Relaxed surfaces of Zn2AlGa3Ni6 (P3m1)

Miller indices refer to the conventional cell with roughly a = 4.0 Å, c = 9.9 Å. A slab's termination, or an adsorbate's site, needn't be the most stable one. Unless it was free, the lattice is the bulk crystal's, which may come from another functional.

A (11-20) slab with H added as an adsorbate (Al5Ga15HNi30Zn10), relaxed in r2SCAN with the first 36 atoms held:
61
Lattice="7.0154 0 0 0 9.9409 0 0 0 22.0807" pbc="T T F"
Zn 0.025 0.003 5.615
Ga 4.68 3.305 5.615
Zn 7.005 4.959 5.606
Ga 2.31 6.597 5.604
Ga 4.712 8.294 5.606
Al 2.328 1.634 5.679
Ni 4.663 0.825 5.833
Ni 4.625 5.799 5.843
Ni 6.996 2.475 5.866
Ni 2.372 4.131 5.858
Ni 0.004 7.447 5.884
Ni 2.396 9.077 5.85
Zn 3.519 0.011 7.795
Ni 1.167 0.841 7.769
Al 5.836 1.614 7.761
Ni 3.503 2.48 7.8
Ga 1.163 3.323 7.759
Ni 5.836 4.099 7.772
Zn 3.503 4.965 7.809
Ni 1.16 5.815 7.776
Ga 5.835 6.574 7.758
Ni 3.512 7.45 7.812
Ga 1.185 8.315 7.766
Ni 5.86 9.076 7.772
Zn 0.003 0.011 9.79
Ni 4.691 0.876 9.79
Al 2.333 1.596 9.79
Ni 7.012 2.475 9.79
Ga 4.674 3.345 9.79
Ni 2.308 4.066 9.79
Zn 7.006 4.959 9.79
Ni 4.694 5.857 9.79
Ga 2.333 6.555 9.79
Ni 0.001 7.448 9.79
Ga 4.687 8.346 9.79
Ni 2.329 9.051 9.79
Zn 3.525 0.003 11.785
Ni 1.174 0.855 11.815
Al 5.848 1.626 11.841
Ni 3.498 2.472 11.788
Ga 1.167 3.327 11.781
Ni 5.849 4.103 11.815
Zn 3.487 4.949 11.791
Ni 1.151 5.808 11.81
Ga 5.823 6.579 11.827
Ni 3.505 7.445 11.773
Ga 1.182 8.318 11.807
Ni 5.86 9.08 11.812
Ni 0.062 2.533 13.749
Ni 4.594 5.791 13.744
Ni 0.004 7.469 13.694
Ni 2.396 9.055 13.731
Ni 4.676 0.816 13.754
Ni 2.313 4.087 13.775
Zn 0.036 0.015 13.947
Al 2.368 1.576 13.883
Ga 4.69 3.3 13.939
Zn 6.961 5.016 13.964
Ga 2.295 6.585 13.971
Ga 4.71 8.287 13.97
H 1.348 3.093 14.697

A (11-20) slab with H added as an adsorbate (Al5Ga15HNi30Zn10), relaxed in r2SCAN with the first 36 atoms held:
61
Lattice="7.0154 0 0 0 9.9409 0 0 0 22.0807" pbc="T T F"
Zn 0.025 0.003 5.615
Ga 4.68 3.305 5.615
Zn 7.005 4.959 5.606
Ga 2.31 6.597 5.604
Ga 4.712 8.294 5.606
Al 2.328 1.634 5.679
Ni 4.663 0.825 5.833
Ni 4.625 5.799 5.843
Ni 6.996 2.475 5.866
Ni 2.372 4.131 5.858
Ni 0.004 7.447 5.884
Ni 2.396 9.077 5.85
Zn 3.519 0.011 7.795
Ni 1.167 0.841 7.769
Al 5.836 1.614 7.761
Ni 3.503 2.48 7.8
Ga 1.163 3.323 7.759
Ni 5.836 4.099 7.772
Zn 3.503 4.965 7.809
Ni 1.16 5.815 7.776
Ga 5.835 6.574 7.758
Ni 3.512 7.45 7.812
Ga 1.185 8.315 7.766
Ni 5.86 9.076 7.772
Zn 0.003 0.011 9.79
Ni 4.691 0.876 9.79
Al 2.333 1.596 9.79
Ni 7.012 2.475 9.79
Ga 4.674 3.345 9.79
Ni 2.308 4.066 9.79
Zn 7.006 4.959 9.79
Ni 4.694 5.857 9.79
Ga 2.333 6.555 9.79
Ni 0.001 7.448 9.79
Ga 4.687 8.346 9.79
Ni 2.329 9.051 9.79
Ni 1.152 0.84 11.805
Al 5.828 1.615 11.827
Ni 3.501 2.468 11.785
Ga 1.164 3.327 11.812
Ni 5.843 4.1 11.815
Zn 3.513 4.955 11.774
Ni 1.166 5.832 11.81
Ga 5.852 6.59 11.846
Ni 3.507 7.445 11.781
Ga 1.184 8.321 11.777
Ni 5.863 9.08 11.806
Zn 3.496 9.933 11.807
Ni 4.64 0.806 13.75
Ni 7.011 2.486 13.709
Ni 2.383 4.078 13.724
Ni 4.671 5.778 13.745
Ni 0.108 7.48 13.742
Ni 2.336 8.996 13.788
Al 2.323 1.604 13.888
Ga 2.377 6.501 13.935
Ga 4.718 8.279 13.947
Zn 6.996 0.053 13.963
Ga 4.693 3.288 13.958
Zn 0.022 4.959 13.966
H 1.006 8.539 14.69

A (11-20) slab with H added as an adsorbate (Al5Ga15HNi30Zn10), relaxed in r2SCAN with the first 36 atoms held:
61
Lattice="7.0154 0 0 0 9.9409 0 0 0 22.0807" pbc="T T F"
Zn 0.025 0.003 5.615
Ga 4.68 3.305 5.615
Zn 7.005 4.959 5.606
Ga 2.31 6.597 5.604
Ga 4.712 8.294 5.606
Al 2.328 1.634 5.679
Ni 4.663 0.825 5.833
Ni 4.625 5.799 5.843
Ni 6.996 2.475 5.866
Ni 2.372 4.131 5.858
Ni 0.004 7.447 5.884
Ni 2.396 9.077 5.85
Zn 3.519 0.011 7.795
Ni 1.167 0.841 7.769
Al 5.836 1.614 7.761
Ni 3.503 2.48 7.8
Ga 1.163 3.323 7.759
Ni 5.836 4.099 7.772
Zn 3.503 4.965 7.809
Ni 1.16 5.815 7.776
Ga 5.835 6.574 7.758
Ni 3.512 7.45 7.812
Ga 1.185 8.315 7.766
Ni 5.86 9.076 7.772
Zn 0.003 0.011 9.79
Ni 4.691 0.876 9.79
Al 2.333 1.596 9.79
Ni 7.012 2.475 9.79
Ga 4.674 3.345 9.79
Ni 2.308 4.066 9.79
Zn 7.006 4.959 9.79
Ni 4.694 5.857 9.79
Ga 2.333 6.555 9.79
Ni 0.001 7.448 9.79
Ga 4.687 8.346 9.79
Ni 2.329 9.051 9.79
Zn 3.516 0.01 11.76
Ni 1.17 0.85 11.811
Al 5.823 1.598 11.837
Ni 3.494 2.47 11.782
Ga 1.154 3.333 11.819
Ni 5.833 4.085 11.814
Zn 3.507 4.965 11.764
Ni 1.172 5.82 11.808
Ga 5.849 6.559 11.823
Ni 3.521 7.462 11.781
Ga 1.2 8.331 11.833
Ni 5.851 9.067 11.818
Ni 6.982 2.468 13.715
Ni 2.387 4.138 13.72
Ni 4.638 5.75 13.738
Ni 0.05 7.431 13.699
Ni 4.609 0.751 13.792
Ni 2.475 9.094 13.779
Al 2.288 1.685 13.871
Ga 4.772 8.199 13.941
Zn 0.025 9.933 13.943
Ga 4.675 3.276 13.954
Zn 0.005 4.947 13.969
Ga 2.341 6.592 13.975
H 3.275 0.283 14.717

A (11-20) slab with H added as an adsorbate (Al5Ga15HNi30Zn10), relaxed in r2SCAN with the first 36 atoms held:
61
Lattice="7.0154 0 0 0 9.9409 0 0 0 22.0807" pbc="T T F"
Zn 0.025 0.003 5.615
Ga 4.68 3.305 5.615
Zn 7.005 4.959 5.606
Ga 2.31 6.597 5.604
Ga 4.712 8.294 5.606
Al 2.328 1.634 5.679
Ni 4.663 0.825 5.833
Ni 4.625 5.799 5.843
Ni 6.996 2.475 5.866
Ni 2.372 4.131 5.858
Ni 0.004 7.447 5.884
Ni 2.396 9.077 5.85
Zn 3.519 0.011 7.795
Ni 1.167 0.841 7.769
Al 5.836 1.614 7.761
Ni 3.503 2.48 7.8
Ga 1.163 3.323 7.759
Ni 5.836 4.099 7.772
Zn 3.503 4.965 7.809
Ni 1.16 5.815 7.776
Ga 5.835 6.574 7.758
Ni 3.512 7.45 7.812
Ga 1.185 8.315 7.766
Ni 5.86 9.076 7.772
Zn 0.003 0.011 9.79
Ni 4.691 0.876 9.79
Al 2.333 1.596 9.79
Ni 7.012 2.475 9.79
Ga 4.674 3.345 9.79
Ni 2.308 4.066 9.79
Zn 7.006 4.959 9.79
Ni 4.694 5.857 9.79
Ga 2.333 6.555 9.79
Ni 0.001 7.448 9.79
Ga 4.687 8.346 9.79
Ni 2.329 9.051 9.79
Zn 3.525 0.005 11.788
Ni 1.172 0.845 11.792
Al 5.849 1.606 11.804
Ni 3.515 2.462 11.791
Ga 1.171 3.324 11.813
Ni 5.838 4.086 11.811
Zn 3.504 4.959 11.777
Ni 1.161 5.806 11.807
Ga 5.831 6.558 11.818
Ni 3.501 7.467 11.816
Ga 1.193 8.317 11.828
Ni 5.873 9.059 11.812
Ni 4.736 0.8 13.728
Ni 0.01 2.447 13.692
Ni 2.396 4.068 13.735
Ni 4.649 5.748 13.748
Ni 0.025 7.384 13.686
Ni 2.461 9.047 13.79
Al 2.346 1.583 13.888
Zn 0.052 9.902 13.943
Ga 4.71 3.269 13.968
Zn 0.012 4.915 13.976
Ga 2.336 6.535 13.966
Ga 4.764 8.235 13.965
H 2.084 9.924 14.985

A (11-20) slab with CH3 added as an adsorbate (Al5CGa15H3Ni30Zn10), relaxed in r2SCAN with the first 36 atoms held:
64
Lattice="7.0154 0 0 0 9.9409 0 0 0 22.0807" pbc="T T F"
Zn 0.025 0.003 5.615
Ga 4.68 3.305 5.615
Zn 7.005 4.959 5.606
Ga 2.31 6.597 5.604
Ga 4.712 8.294 5.606
Al 2.328 1.634 5.679
Ni 4.663 0.825 5.833
Ni 4.625 5.799 5.843
Ni 6.996 2.475 5.866
Ni 2.372 4.131 5.858
Ni 0.004 7.447 5.884
Ni 2.396 9.077 5.85
Zn 3.519 0.011 7.795
Ni 1.167 0.841 7.769
Al 5.836 1.614 7.761
Ni 3.503 2.48 7.8
Ga 1.163 3.323 7.759
Ni 5.836 4.099 7.772
Zn 3.503 4.965 7.809
Ni 1.16 5.815 7.776
Ga 5.835 6.574 7.758
Ni 3.512 7.45 7.812
Ga 1.185 8.315 7.766
Ni 5.86 9.076 7.772
Zn 0.003 0.011 9.79
Ni 4.691 0.876 9.79
Al 2.333 1.596 9.79
Ni 7.012 2.475 9.79
Ga 4.674 3.345 9.79
Ni 2.308 4.066 9.79
Zn 7.006 4.959 9.79
Ni 4.694 5.857 9.79
Ga 2.333 6.555 9.79
Ni 0.001 7.448 9.79
Ga 4.687 8.346 9.79
Ni 2.329 9.051 9.79
Zn 3.494 0.032 11.79
Ni 1.15 0.885 11.811
Ni 3.476 2.492 11.79
Ga 1.141 3.361 11.809
Ni 5.822 4.106 11.804
Zn 3.496 4.988 11.757
Ni 1.161 5.849 11.804
Ga 5.835 6.576 11.817
Ni 3.495 7.487 11.792
Ga 1.192 8.365 11.845
Ni 5.827 9.089 11.808
Al 5.793 1.61 11.851
Ni 6.984 2.498 13.699
Ni 2.379 4.145 13.708
Ni 4.627 5.764 13.737
Ni 0.039 7.441 13.694
Ni 4.601 0.763 13.837
Ni 2.456 9.088 13.831
Zn 7.009 0.011 13.899
Al 2.279 1.691 13.871
Ga 4.676 3.31 13.921
Ga 4.771 8.195 13.89
Zn 7.014 4.966 13.966
Ga 2.326 6.588 13.966
C 3.111 0.488 15.461
H 4.149 0.558 15.835
H 2.711 9.462 15.82
H 2.552 1.249 16.027

A (11-20) slab with CH3 added as an adsorbate (Al5CGa15H3Ni30Zn10), relaxed in r2SCAN with the first 36 atoms held:
64
Lattice="7.0154 0 0 0 9.9409 0 0 0 22.0807" pbc="T T F"
Zn 0.025 0.003 5.615
Ga 4.68 3.305 5.615
Zn 7.005 4.959 5.606
Ga 2.31 6.597 5.604
Ga 4.712 8.294 5.606
Al 2.328 1.634 5.679
Ni 4.663 0.825 5.833
Ni 4.625 5.799 5.843
Ni 6.996 2.475 5.866
Ni 2.372 4.131 5.858
Ni 0.004 7.447 5.884
Ni 2.396 9.077 5.85
Zn 3.519 0.011 7.795
Ni 1.167 0.841 7.769
Al 5.836 1.614 7.761
Ni 3.503 2.48 7.8
Ga 1.163 3.323 7.759
Ni 5.836 4.099 7.772
Zn 3.503 4.965 7.809
Ni 1.16 5.815 7.776
Ga 5.835 6.574 7.758
Ni 3.512 7.45 7.812
Ga 1.185 8.315 7.766
Ni 5.86 9.076 7.772
Zn 0.003 0.011 9.79
Ni 4.691 0.876 9.79
Al 2.333 1.596 9.79
Ni 7.012 2.475 9.79
Ga 4.674 3.345 9.79
Ni 2.308 4.066 9.79
Zn 7.006 4.959 9.79
Ni 4.694 5.857 9.79
Ga 2.333 6.555 9.79
Ni 0.001 7.448 9.79
Ga 4.687 8.346 9.79
Ni 2.329 9.051 9.79
Ni 1.192 0.836 11.822
Ni 3.513 2.445 11.796
Ga 1.188 3.306 11.809
Ni 5.873 4.083 11.81
Zn 3.497 4.921 11.806
Ni 1.174 5.786 11.813
Ga 5.834 6.569 11.818
Ni 3.512 7.423 11.77
Ga 1.186 8.297 11.796
Ni 5.863 9.067 11.801
Zn 3.533 9.921 11.771
Al 5.876 1.62 11.851
Ni 4.669 0.786 13.729
Ni 4.606 5.798 13.743
Ni 0.01 7.466 13.693
Ni 2.393 9.045 13.713
Ni 0.065 2.536 13.793
Ni 2.322 4.105 13.819
Al 2.376 1.566 13.885
Ga 4.704 3.29 13.892
Zn 6.949 5.036 13.906
Zn 0.028 9.931 13.91
Ga 2.304 6.59 13.968
Ga 4.711 8.279 13.972
C 1.53 2.784 15.452
H 0.481 2.741 15.796
H 1.935 3.754 15.794
H 2.059 2.035 16.06
